Relaxed structures from a DFT study of an O vacancy near the interface of amorphous Al2O3 on amorphous InGaZnO4

They can include metastable forms and reference structures, such as a clean host or a free molecule. Learned potentials proposed many of the starting structures, and made any amorphous part.

A periodic cell (Al52Ga20In20O157Zn20, charge +1, net moment 1 μB), relaxed in r2SCAN:
269
Lattice="11 0 0 0 11 0 0 0 25.6374" pbc="T T T"
O 7.602 9.519 0.226
O 0.289 9.933 0.213
Ga 8.263 3.793 0.359
In 2.538 3.966 0.541
O 5.673 7.174 0.58
Zn 3.579 0.568 0.719
Zn 7.046 0.298 0.78
In 3.574 7.548 1.05
Ga 5.666 5.306 1.113
O 8.948 5.365 1.094
O 1.411 7.737 1.09
In 9.433 9.111 1.071
O 5.877 3.249 1.192
In 10.948 6.165 1.195
O 3.815 5.418 1.292
O 9.068 2.68 1.603
O 3.347 9.813 1.567
O 0.392 0.989 1.732
O 3.09 2.226 1.66
Zn 10.967 2.909 1.658
Zn 1.471 9.661 1.844
O 0.934 4.483 2.158
O 5.803 0.313 2.348
O 8.76 10.665 2.41
O 9.649 7.564 2.527
Ga 5.774 2.141 2.599
O 6.374 5.574 2.865
Zn 8.432 5.851 2.978
Ga 10.346 0.319 3.084
O 4.289 7.709 3.065
Ga 2.825 2.045 3.459
Zn 8.845 2.896 3.525
O 0.379 9.743 3.474
In 4.251 9.884 3.491
O 1.036 6.724 3.662
O 7.152 2.112 3.825
O 4.574 2.706 3.91
Zn 4.971 4.723 4.007
Ga 1.315 4.885 3.982
Ga 10.728 7.993 3.984
O 2.877 0.364 4.135
In 7.353 10.945 4.14
O 9.373 4.577 4.237
O 1.573 3.019 4.327
Zn 2.862 7.129 4.256
In 6.018 7.343 4.303
O 10.082 1.486 4.47
O 6.008 9.405 4.457
O 3.18 5.2 4.578
O 7.931 6.901 4.969
Zn 1.58 10.204 5.042
O 2.936 8.843 5.116
O 8.767 10.064 5.431
Ga 5.699 2.452 5.522
O 6.167 4.257 5.529
Zn 0.122 2.966 5.667
O 10.654 8.145 5.781
O 6.55 0.906 5.939
O 0.839 4.935 5.908
In 8.293 4.997 5.956
O 5.033 6.841 6.121
In 2.778 4.12 6.445
In 9.751 0.555 6.458
O 4.124 2.39 6.609
In 8.641 8.254 6.572
O 0.808 10.772 6.736
Zn 0.267 6.552 6.763
In 3.85 8.313 6.939
O 9.716 2.644 7.016
Zn 2.72 0.959 7.106
O 1.491 2.552 7.171
Zn 5.661 5.415 7.346
O 4.109 10.424 7.325
O 9.377 6.328 7.388
O 1.725 7.696 7.622
In 6.315 10.839 7.673
O 7.413 4.432 7.777
O 7.016 8.839 7.788
Ga 0.789 9.307 7.891
O 8.412 0.424 8.112
O 4.014 4.556 8.1
In 8.066 2.555 8.482
O 6.056 1.874 8.642
Ga 4.4 2.72 8.559
O 10.098 9.062 8.647
In 0.226 3.062 8.782
Zn 8.492 5.535 9.009
O 3.288 1.202 9.14
O 4.17 8.339 9.055
O 5.953 6.134 9.244
Ga 3.837 10.24 9.235
O 1.92 9.787 9.354
O 9.409 3.827 9.62
Zn 2.24 7.636 9.586
In 6.295 8.169 9.644
O 10.876 1.187 9.659
O 5.645 10.409 9.861
In 9.315 10.888 9.95
O 1.715 3.893 9.967
Zn 1.588 0.534 10.117
Ga 9.977 7.892 10.143
Ga 4.661 5.282 10.221
O 8.311 7.058 10.247
O 4.563 3.408 10.391
O 0.496 6.942 10.408
Zn 6.084 1.308 10.564
O 8.039 1.489 10.581
O 3.194 6.397 10.743
Ga 2.885 2.971 11.14
O 9.727 9.353 11.323
In 9.227 2.837 11.606
In 1.268 5.337 11.559
O 2.191 1.379 11.715
O 3.388 9.35 11.806
Zn 7.503 6.215 11.915
O 5.433 5.912 11.962
Ga 4.223 7.49 11.953
O 5.896 8.472 11.972
O 10.985 3.684 12.149
O 5.232 1.211 12.274
Zn 5.045 10.314 12.303
O 8.197 4.512 12.424
O 2.823 4.179 12.51
O 10.139 1.143 12.806
Ga 0.967 1.294 13.057
Ga 9.78 8.866 13.093
Zn 4.377 4.823 13.307
O 8.306 7.645 13.281
Ga 2.286 9.12 13.285
O 0.551 8.25 13.425
O 3.224 7.364 13.483
Ga 5.926 2.01 13.731
O 0.683 5.541 13.697
Ga 6.695 8.413 13.741
O 7.78 2.154 13.879
Al 0.03 3.952 13.883
O 1.51 10.745 13.907
O 5.9 3.843 13.969
Al 7.803 3.978 14.04
O 6.302 10.161 14.085
O 0.991 2.566 14.379
Al 0.696 6.955 14.64
O 9.497 9.899 14.579
In 9.345 1.029 14.775
O 9.535 3.841 14.868
O 3.115 9.225 15.12
O 7.521 5.339 15.239
O 5.752 7.515 15.165
O 4.057 5.666 15.255
Al 3.626 7.493 15.283
O 5.322 1.393 15.42
O 10.251 7.208 15.608
Al 1.926 10.421 15.619
Al 5.734 5.665 15.718
Al 6.247 10.885 15.685
O 1.978 6.775 15.801
O 3.054 3.358 15.867
Al 9.849 8.948 16.027
Al 1.418 2.489 16.128
Al 2.497 5.036 16.099
Al 8.701 6.487 16.055
O 7.877 0.343 16.243
O 2.233 0.946 16.351
Al 4.562 2.686 16.441
O 0.736 4.246 16.45
O 8.215 8.198 16.363
O 0.475 9.641 16.401
O 10.543 1.861 16.496
Al 9.924 3.585 16.684
O 5.674 4.044 16.689
O 5.625 9.677 16.821
Al 6.554 8.065 16.979
Al 7.302 4.505 17.13
O 8.091 2.946 17.274
O 9.018 5.199 17.306
O 6.62 6.262 17.268
O 4.016 7.641 17.288
Al 7.95 1.262 17.741
Al 4.233 9.29 17.814
O 2.761 10.129 17.78
O 2.668 5.205 17.882
O 4.249 1.902 17.986
O 1.571 2.498 18.147
Al 1.016 9.556 18.102
Al 2.637 0.984 18.204
Al 2.805 6.871 18.346
O 10.352 3.489 18.544
Al 1.223 4.289 18.484
O 6.502 0.665 18.573
O 1.427 7.935 18.629
O 10.193 9.059 18.603
Al 10.921 1.779 18.71
O 6.902 8.544 18.701
O 9.327 0.853 18.774
O 0.852 0.151 18.892
O 0.221 5.771 18.887
Al 9.65 5.04 19.157
Al 10.729 7.438 19.262
O 8.946 6.715 19.423
Al 5.082 1.53 19.51
O 4.715 9.305 19.595
Al 6.446 10.138 19.555
Al 9.519 10.336 19.657
Al 7.396 7.299 19.854
O 3.336 0.771 19.975
O 3.551 6.729 19.983
O 6.069 6.129 20.176
O 1.846 4.27 20.316
O 6.008 2.869 20.448
O 0.448 1.885 20.51
O 7.983 10.185 20.461
Al 4.96 7.662 20.686
Al 1.013 0.17 20.768
O 5.645 0.332 20.826
O 9.651 4.653 20.904
O 2.04 9.646 20.892
Al 5.902 4.578 21.042
Al 2.878 5.503 21.05
O 10.933 7.46 21.012
Al 3.782 10.277 21.036
O 10.44 10.369 21.118
O 6.691 8.235 21.312
Al 1.288 3.035 21.463
O 4.237 4.551 21.717
Al 6.601 1.621 21.849
Al 10.982 5.769 21.808
Al 1.39 8.203 21.766
O 4.038 8.537 21.921
O 1.802 6.426 22.093
Al 7.625 9.579 22.094
O 8.237 2.335 22.277
Al 8.798 4.204 22.41
O 7.114 4.858 22.353
O 2.623 2.464 22.536
O 1.026 0.402 22.57
O 0.454 4.083 22.606
O 3.898 10.99 22.785
O 6.925 0.023 22.944
Al 10.569 10.284 22.923
Al 4.068 3.33 23.002
O 9.697 5.961 23.042
O 9.053 9.098 23.009
O 5.581 2.411 23.108
Al 2.474 0.852 23.34
O 0.674 8.848 23.285
O 5.008 6.475 23.42
Al 4.188 7.981 23.582
Al 6.542 5.811 23.766
Al 9.262 7.48 23.792
Al 5.35 10.851 23.806
Al 8.751 1.801 23.913
O 10 0.572 24.192
O 9.321 3.586 24.175
O 7.568 7.19 24.226
Al 0.107 3.975 24.326
O 5.399 9.14 24.263
O 4.046 3.47 24.737
O 2.829 8.084 24.666
O 2.168 0.569 25.001
Al 1.044 8.401 25.012
Al 5.72 2.663 25.054
O 6.659 4.622 25.096
O 7.51 1.984 25.171
O 0.986 5.196 25.197
O 10.265 7.666 25.235
Al 6.584 8.269 25.245
O 5.221 0.847 25.259
O 0.577 2.606 25.323
Al 0.462 0.772 25.527

A periodic cell (Al52Ga20In20O157Zn20), relaxed in r2SCAN:
269
Lattice="11 0 0 0 11 0 0 0 25.6374" pbc="T T T"
O 7.611 9.522 0.204
O 0.295 9.933 0.194
Ga 8.256 3.796 0.358
In 2.535 3.964 0.537
O 5.667 7.17 0.556
Zn 3.59 0.566 0.723
Zn 7.114 0.307 0.826
Ga 5.663 5.304 1.105
O 8.945 5.37 1.077
In 3.571 7.549 1.05
O 1.41 7.737 1.078
In 9.438 9.108 1.062
O 5.878 3.249 1.18
In 10.948 6.165 1.194
O 3.813 5.419 1.275
O 9.064 2.68 1.593
O 3.342 9.809 1.558
O 0.384 0.987 1.72
O 3.092 2.226 1.653
Zn 10.964 2.908 1.662
Zn 1.465 9.661 1.842
O 0.938 4.484 2.14
O 5.793 0.317 2.332
O 8.738 10.688 2.369
O 9.643 7.566 2.516
Ga 5.756 2.144 2.592
O 6.372 5.572 2.849
Zn 8.426 5.858 2.97
Ga 10.328 0.322 3.071
O 4.282 7.707 3.061
Ga 2.813 2.05 3.455
Zn 8.836 2.901 3.522
O 0.358 9.745 3.459
In 4.239 9.884 3.49
O 1.027 6.727 3.643
O 7.14 2.119 3.811
O 4.56 2.713 3.903
Zn 4.965 4.732 4.003
Ga 1.302 4.887 3.974
Ga 10.716 7.991 3.983
O 2.861 0.366 4.122
In 7.338 10.954 4.14
O 9.381 4.584 4.217
O 1.543 3.018 4.3
Zn 2.854 7.13 4.258
In 6.016 7.345 4.304
O 6 9.408 4.449
O 10.064 1.491 4.452
O 3.169 5.2 4.569
O 7.934 6.902 4.957
Zn 1.563 10.204 5.036
O 2.928 8.848 5.112
O 8.764 10.066 5.407
Ga 5.687 2.464 5.517
O 6.163 4.265 5.519
Zn 0.114 2.976 5.66
O 10.657 8.154 5.78
O 6.525 0.911 5.926
O 0.832 4.947 5.899
In 8.303 4.996 5.949
O 5.021 6.844 6.117
In 9.746 0.559 6.445
In 2.771 4.15 6.458
O 4.11 2.41 6.604
In 8.632 8.261 6.565
O 0.808 10.783 6.737
Zn 0.262 6.559 6.771
In 3.844 8.32 6.941
O 9.705 2.657 7.003
Zn 2.703 0.967 7.095
O 1.483 2.57 7.163
Zn 5.667 5.424 7.337
O 4.102 10.436 7.332
O 9.373 6.336 7.385
O 1.724 7.697 7.628
In 6.3 10.853 7.671
O 7.407 4.438 7.769
O 7.004 8.857 7.787
Ga 0.781 9.309 7.887
O 8.4 0.435 8.099
O 4.019 4.568 8.121
In 8.059 2.562 8.472
O 6.043 1.875 8.63
Ga 4.387 2.72 8.551
O 10.092 9.065 8.652
In 0.217 3.077 8.772
Zn 8.482 5.545 9.001
O 3.261 1.222 9.134
O 4.166 8.349 9.061
O 5.96 6.14 9.24
Ga 3.818 10.251 9.239
O 1.906 9.8 9.356
O 9.403 3.842 9.613
Zn 2.24 7.646 9.595
In 6.298 8.176 9.643
O 10.835 1.225 9.705
O 5.6 10.434 9.919
In 9.287 10.882 9.941
O 1.718 3.888 9.968
Zn 1.552 0.548 10.102
Ga 9.981 7.893 10.148
Ga 4.657 5.276 10.19
O 8.315 7.056 10.26
O 4.572 3.396 10.394
O 0.505 6.949 10.427
Zn 6.064 1.36 10.567
O 8.02 1.501 10.581
O 3.197 6.388 10.741
Ga 2.886 2.958 11.133
O 9.739 9.354 11.334
In 9.245 2.836 11.577
In 1.28 5.332 11.556
O 2.187 1.367 11.711
O 3.382 9.328 11.799
Zn 7.506 6.199 11.908
O 5.437 5.901 11.955
Ga 4.227 7.477 11.951
O 5.896 8.463 11.984
O 10.991 3.687 12.149
Zn 5.061 10.312 12.204
O 5.221 1.214 12.287
O 8.202 4.496 12.431
O 2.825 4.16 12.513
O 10.14 1.152 12.82
Ga 0.97 1.288 13.055
Ga 9.783 8.852 13.094
Zn 4.391 4.805 13.283
O 8.31 7.631 13.3
Ga 2.294 9.113 13.282
O 0.56 8.243 13.438
O 3.23 7.355 13.488
Ga 5.925 1.996 13.742
O 0.703 5.527 13.715
Ga 6.698 8.416 13.739
O 7.774 2.142 13.915
Al 0.035 3.944 13.881
O 1.516 10.739 13.907
O 5.902 3.835 13.981
Al 7.808 3.962 14.044
O 6.334 10.163 14.09
O 0.995 2.558 14.385
Al 0.71 6.947 14.646
O 9.509 9.889 14.584
In 9.348 1.016 14.778
O 9.544 3.837 14.875
O 3.119 9.217 15.128
O 7.527 5.324 15.246
O 5.757 7.508 15.171
O 4.061 5.656 15.257
Al 3.636 7.485 15.282
O 5.327 1.381 15.436
O 10.264 7.198 15.617
Al 1.929 10.414 15.614
Al 5.738 5.651 15.713
Al 6.261 10.876 15.686
O 1.988 6.77 15.814
O 3.059 3.348 15.873
Al 8.712 6.478 16.045
Al 9.857 8.938 16.028
Al 1.424 2.481 16.131
Al 2.506 5.029 16.097
O 7.891 0.33 16.256
O 2.236 0.935 16.355
Al 4.568 2.678 16.445
O 8.225 8.185 16.368
O 0.482 9.634 16.406
O 10.551 1.855 16.511
O 0.745 4.239 16.46
Al 9.931 3.58 16.686
O 5.678 4.035 16.696
O 5.634 9.671 16.822
Al 6.557 8.053 16.973
Al 7.308 4.502 17.128
O 8.098 2.942 17.279
O 9.024 5.196 17.307
O 6.62 6.252 17.27
O 4.026 7.636 17.292
Al 7.955 1.258 17.744
Al 4.241 9.284 17.814
O 2.77 10.124 17.791
O 2.677 5.198 17.883
O 4.251 1.897 17.99
Al 1.026 9.552 18.104
Al 2.642 0.978 18.207
O 1.579 2.493 18.15
Al 2.811 6.865 18.341
O 10.358 3.486 18.546
Al 1.227 4.284 18.479
O 6.507 0.661 18.573
O 1.432 7.929 18.628
O 10.198 9.055 18.605
Al 10.925 1.774 18.701
O 6.907 8.538 18.697
O 9.33 0.85 18.78
O 0.856 0.147 18.89
O 0.224 5.767 18.882
Al 9.654 5.037 19.153
Al 10.734 7.433 19.26
O 8.95 6.711 19.424
Al 5.087 1.524 19.51
O 4.721 9.3 19.595
Al 6.45 10.131 19.552
Al 9.524 10.332 19.658
Al 7.399 7.295 19.85
O 3.34 0.767 19.978
O 3.555 6.725 19.981
O 6.072 6.125 20.173
O 1.847 4.267 20.312
O 6.013 2.865 20.441
O 0.452 1.881 20.506
O 7.987 10.177 20.459
Al 4.963 7.655 20.69
Al 1.017 0.168 20.766
O 5.651 0.328 20.823
O 9.655 4.648 20.9
O 2.042 9.642 20.883
Al 5.906 4.573 21.037
Al 2.882 5.498 21.045
O 10.94 7.456 21.008
Al 3.785 10.271 21.035
O 10.444 10.369 21.116
O 6.692 8.231 21.309
Al 1.291 3.032 21.46
O 4.239 4.542 21.705
Al 6.605 1.616 21.847
Al 10.986 5.765 21.806
Al 1.397 8.198 21.763
O 4.035 8.536 21.916
O 1.807 6.421 22.088
Al 7.627 9.575 22.093
O 8.24 2.33 22.268
O 7.118 4.855 22.344
Al 8.8 4.201 22.405
O 2.628 2.46 22.527
O 1.036 0.397 22.566
O 0.459 4.082 22.601
O 3.905 10.987 22.78
O 6.927 0.02 22.938
Al 10.575 10.282 22.922
Al 4.071 3.326 22.997
O 9.696 5.96 23.03
O 9.057 9.094 23
O 5.585 2.412 23.097
Al 2.482 0.85 23.339
O 0.679 8.846 23.276
O 5.013 6.474 23.383
Al 4.192 7.977 23.577
Al 6.542 5.811 23.757
Al 9.262 7.477 23.787
Al 5.356 10.849 23.81
Al 8.754 1.802 23.907
O 10.002 0.573 24.179
O 9.323 3.585 24.16
O 7.566 7.191 24.213
O 5.404 9.136 24.25
Al 0.106 3.975 24.322
O 4.046 3.47 24.727
O 2.831 8.078 24.654
O 2.175 0.574 24.998
Al 1.048 8.398 25.005
Al 5.718 2.654 25.05
O 6.657 4.621 25.082
O 5.214 0.852 25.248
O 7.513 1.981 25.163
O 0.984 5.2 25.184
O 10.27 7.664 25.221
Al 6.588 8.271 25.24
O 0.575 2.605 25.314
Al 0.468 0.772 25.523

A periodic cell (Al52Ga20In20O157Zn20, charge +2), relaxed in HSE06:
269
Lattice="11 0 0 0 11 0 0 0 25.6374" pbc="T T T"
O 7.581 9.473 0.233
O 0.262 9.889 0.225
Ga 8.311 3.754 0.326
In 2.57 3.949 0.54
O 5.665 7.169 0.585
Zn 6.952 0.241 0.705
Zn 3.556 0.544 0.689
Ga 5.678 5.297 1.095
O 8.984 5.329 1.08
In 10.957 6.123 1.141
In 3.569 7.515 1.076
O 1.396 7.7 1.111
In 9.412 9.069 1.052
O 5.846 3.217 1.191
O 3.83 5.392 1.318
O 9.092 2.675 1.615
Zn 0 2.873 1.622
O 3.334 9.807 1.597
O 0.387 0.943 1.722
O 3.063 2.197 1.658
Zn 1.456 9.642 1.825
O 0.931 4.473 2.17
O 5.806 0.293 2.34
O 9.66 7.534 2.513
O 8.78 10.581 2.461
Ga 5.789 2.112 2.589
O 6.376 5.584 2.858
Zn 8.44 5.816 2.931
Ga 10.349 0.29 3.076
O 4.285 7.704 3.077
Ga 2.838 2.023 3.457
Zn 8.847 2.866 3.52
O 0.395 9.725 3.483
In 4.246 9.882 3.488
O 1.062 6.712 3.712
O 7.152 2.076 3.83
O 4.588 2.682 3.901
Ga 10.744 7.974 3.949
Zn 4.975 4.696 3.972
Ga 1.348 4.874 3.973
In 7.355 10.924 4.129
O 2.901 0.362 4.175
O 1.609 3.014 4.339
O 9.312 4.561 4.251
Zn 2.879 7.119 4.283
In 6.006 7.348 4.283
O 6.004 9.404 4.432
O 10.1 1.456 4.474
O 3.201 5.183 4.593
O 7.887 6.918 4.986
Zn 1.58 10.185 5.038
O 2.949 8.839 5.134
Ga 5.711 2.443 5.507
O 6.159 4.252 5.52
O 8.727 10.081 5.479
Zn 0.141 2.95 5.659
O 10.613 8.132 5.742
O 0.855 4.919 5.91
In 8.251 5.027 5.933
O 6.569 0.912 5.954
O 5.034 6.872 6.113
In 2.784 4.09 6.426
In 9.749 0.545 6.46
In 8.625 8.247 6.538
O 4.156 2.393 6.618
Zn 0.262 6.559 6.713
O 0.785 10.754 6.726
In 3.86 8.33 6.936
O 9.756 2.604 7.038
Zn 2.769 0.968 7.092
O 1.514 2.535 7.169
Zn 5.645 5.414 7.321
O 4.141 10.428 7.31
O 9.367 6.34 7.357
O 1.712 7.721 7.612
In 6.356 10.851 7.675
O 7.433 4.429 7.752
O 7.055 8.856 7.8
Ga 0.796 9.329 7.91
O 8.434 0.444 8.137
O 4.006 4.555 8.07
In 8.079 2.564 8.478
Ga 4.422 2.733 8.568
O 6.083 1.905 8.681
O 10.123 9.101 8.687
In 0.225 3.025 8.761
Zn 8.521 5.538 8.977
O 4.19 8.361 9.04
O 3.321 1.2 9.136
O 5.939 6.152 9.211
Ga 3.875 10.258 9.205
O 1.959 9.794 9.346
O 9.413 3.813 9.609
Zn 2.225 7.646 9.565
In 6.296 8.173 9.618
O 10.921 1.166 9.652
O 5.687 10.413 9.809
O 1.648 3.929 9.944
In 9.352 10.912 9.961
Zn 1.632 0.523 10.136
Ga 4.637 5.323 10.188
O 8.312 7.067 10.219
Ga 9.961 7.93 10.163
O 4.498 3.46 10.378
O 0.472 6.974 10.415
Zn 6.133 1.266 10.581
O 8.086 1.489 10.608
O 3.19 6.447 10.728
Ga 2.818 3.015 11.107
O 9.708 9.382 11.344
In 1.194 5.37 11.548
In 9.237 2.862 11.62
O 2.17 1.419 11.717
O 5.423 5.952 11.914
Zn 7.503 6.243 11.895
Ga 4.227 7.567 11.913
O 5.906 8.502 11.949
O 3.399 9.399 11.864
O 10.964 3.727 12.166
O 5.293 1.282 12.301
O 8.204 4.547 12.429
Zn 5.016 10.375 12.44
O 2.735 4.217 12.47
O 10.14 1.188 12.862
Ga 0.981 1.276 13.094
Ga 9.775 8.892 13.125
Zn 4.229 4.993 13.207
O 8.303 7.674 13.246
Ga 2.28 9.099 13.326
O 3.278 7.349 13.466
O 0.535 8.255 13.467
Ga 5.925 2.165 13.74
O 0.658 5.585 13.701
Ga 6.697 8.4 13.736
O 7.759 2.257 13.909
Al 0.096 3.965 13.904
O 1.536 10.738 13.932
O 5.881 4.056 14
Al 7.948 4.043 14.07
O 6.257 10.135 14.094
O 1.059 2.58 14.363
O 9.479 9.919 14.608
Al 0.649 6.963 14.7
In 9.325 1.059 14.809
O 9.592 3.829 14.867
O 3.115 9.186 15.107
O 4.018 5.647 15.202
O 5.824 7.382 15.17
O 7.578 5.331 15.342
Al 5.727 5.362 15.339
Al 3.625 7.459 15.293
O 5.338 1.47 15.38
O 10.215 7.231 15.684
Al 1.965 10.406 15.661
Al 6.22 10.926 15.67
O 1.978 6.773 15.808
O 3.087 3.369 15.859
Al 1.46 2.488 16.116
Al 2.485 5.027 16.099
Al 9.836 8.978 16.07
O 7.839 0.386 16.231
O 2.294 0.959 16.32
Al 8.686 6.528 16.251
O 0.767 4.24 16.392
O 8.173 8.25 16.399
O 0.483 9.648 16.4
O 10.569 1.858 16.469
Al 4.577 2.717 16.457
Al 9.995 3.581 16.692
O 5.689 4.109 16.672
O 5.569 9.688 16.739
Al 6.453 8.074 16.889
Al 7.347 4.482 17.116
O 8.066 2.912 17.335
O 9.113 5.124 17.306
O 4.093 7.628 17.285
O 6.932 6.276 17.54
O 2.776 10.127 17.708
Al 7.918 1.215 17.792
Al 4.253 9.296 17.841
O 2.696 5.188 17.867
O 4.322 1.912 17.966
O 1.608 2.49 18.106
Al 1.038 9.547 18.099
Al 2.681 0.997 18.175
Al 2.852 6.85 18.34
O 10.419 3.466 18.539
Al 1.289 4.256 18.533
O 6.505 0.55 18.637
O 1.486 7.931 18.604
O 10.232 9.031 18.589
O 9.351 0.802 18.743
Al 10.946 1.746 18.684
O 6.718 8.508 18.68
O 0.889 0.149 18.863
O 0.303 5.747 18.921
Al 9.73 5.019 19.155
Al 7.298 6.943 19.199
O 9.001 6.699 19.349
Al 10.803 7.426 19.293
Al 5.152 1.522 19.496
O 4.589 9.335 19.641
Al 9.513 10.287 19.646
Al 6.397 9.999 19.762
O 3.385 0.846 19.91
O 3.595 6.667 19.959
O 1.921 4.191 20.314
O 6.119 6.184 20.286
O 6.061 2.89 20.444
O 0.464 1.869 20.477
O 8.011 10.125 20.473
Al 0.97 0.159 20.753
Al 4.907 7.704 20.76
O 5.636 0.382 20.88
O 9.685 4.669 20.893
O 2.06 9.724 20.858
Al 2.917 5.453 21.047
O 0.089 7.469 21.021
Al 3.748 10.41 20.958
Al 5.95 4.585 21.089
O 10.433 10.35 21.1
O 6.283 8.671 21.407
Al 1.303 2.989 21.466
O 4.281 4.535 21.742
Al 0.034 5.775 21.811
Al 1.656 8.167 21.795
Al 6.627 1.652 21.852
O 3.651 8.256 21.981
O 1.816 6.283 22.121
Al 7.608 9.598 22.118
O 8.273 2.335 22.271
Al 8.868 4.189 22.408
O 7.167 4.822 22.39
O 2.641 2.426 22.548
O 0.998 0.411 22.556
O 0.411 3.998 22.593
O 3.883 10.925 22.746
Al 10.596 10.218 22.892
O 6.985 0.076 22.989
Al 4.078 3.308 23.008
O 9.74 5.93 23.043
O 9.058 9.059 22.99
O 5.594 2.404 23.12
Al 2.461 0.8 23.322
O 0.76 8.828 23.278
O 5.07 6.453 23.473
Al 4.167 7.906 23.621
Al 5.359 10.829 23.745
Al 6.595 5.772 23.786
Al 9.284 7.451 23.767
Al 8.73 1.735 23.895
O 9.993 0.517 24.186
O 9.33 3.543 24.203
O 7.597 7.168 24.229
O 5.381 9.12 24.223
Al 0.123 3.902 24.314
O 4.058 3.449 24.742
O 2.843 8.022 24.744
O 2.151 0.493 24.979
Al 1.052 8.375 25.013
Al 5.725 2.635 25.053
O 6.689 4.61 25.139
O 5.207 0.807 25.225
O 7.51 1.961 25.179
O 1.008 5.112 25.2
O 10.28 7.638 25.217
Al 6.565 8.236 25.206
O 0.585 2.543 25.319
Al 0.441 0.72 25.501
